Relaxed crystal structures

WTe3O12 (P-1), relaxed in r2SCAN+rVV10:
{"group": "P-1", "cell": {"a": 4.945, "b": 5.217, "c": 7.188, "alpha": 85.78, "beta": 89.95, "gamma": 89.98}, "sites": [["W", "1a", 0, 0, 0], ["Te", "1b", 0, 0, 0.5], ["Te", "1e", 0.5, 0.5, 0], ["Te", "1h", 0.5, 0.5, 0.5], ["O", "2i", 0.1225, 1.0015, 0.7496], ["O", "2i", 0.1827, 0.3172, 0.4302], ["O", "2i", 0.1884, 0.6881, 0.0613], ["O", "2i", 0.3123, 0.1871, 0.0593], ["O", "2i", 0.3177, 0.8169, 0.4306], ["O", "2i", 0.363, 0.5006, 0.7496]]}

WTeO6 (P21/c), relaxed in r2SCAN+rVV10:
{"group": "P2_1/c", "cell": {"a": 5.052, "b": 5.241, "c": 8.871, "beta": 124.7}, "sites": [["W", "2a", 0, 0, 0], ["Te", "2d", 0.5, 0, 0.5], ["O", "4e", 0.1457, 0.0184, 0.2499], ["O", "4e", 0.248, 0.7006, 0.0523], ["O", "4e", 0.3561, 0.199, 0.0512]]}

WO3 (P-1), relaxed in r2SCAN+rVV10:
{"group": "P-1", "cell": {"a": 7.289, "b": 7.38, "c": 7.62, "alpha": 88.3, "beta": 88.42, "gamma": 88.4}, "sites": [["W", "2i", 0.2417, 0.0165, 0.2864], ["W", "2i", 0.2491, 0.5202, 0.2144], ["W", "2i", 0.2514, 0.5276, 0.718], ["W", "2i", 0.2577, 0.0237, 0.7827], ["O", "2i", 0.0006, 0.0429, 0.707], ["O", "2i", 0.0024, 0.4568, 0.7912], ["O", "2i", 0.2043, 0.0507, 0.0065], ["O", "2i", 0.2039, 0.7577, 0.7866], ["O", "2i", 0.2067, 0.5518, 0.4933], ["O", "2i", 0.2081, 0.2585, 0.2927], ["O", "2i", 0.2926, 0.2571, 0.7132], ["O", "2i", 0.2938, 0.4686, 0.9934], ["O", "2i", 0.2949, 0.9674, 0.5066], ["O", "2i", 0.2954, 0.7589, 0.2081], ["O", "2i", 0.4973, 0.4561, 0.2932], ["O", "2i", 0.499, 0.0434, 0.2039]]}
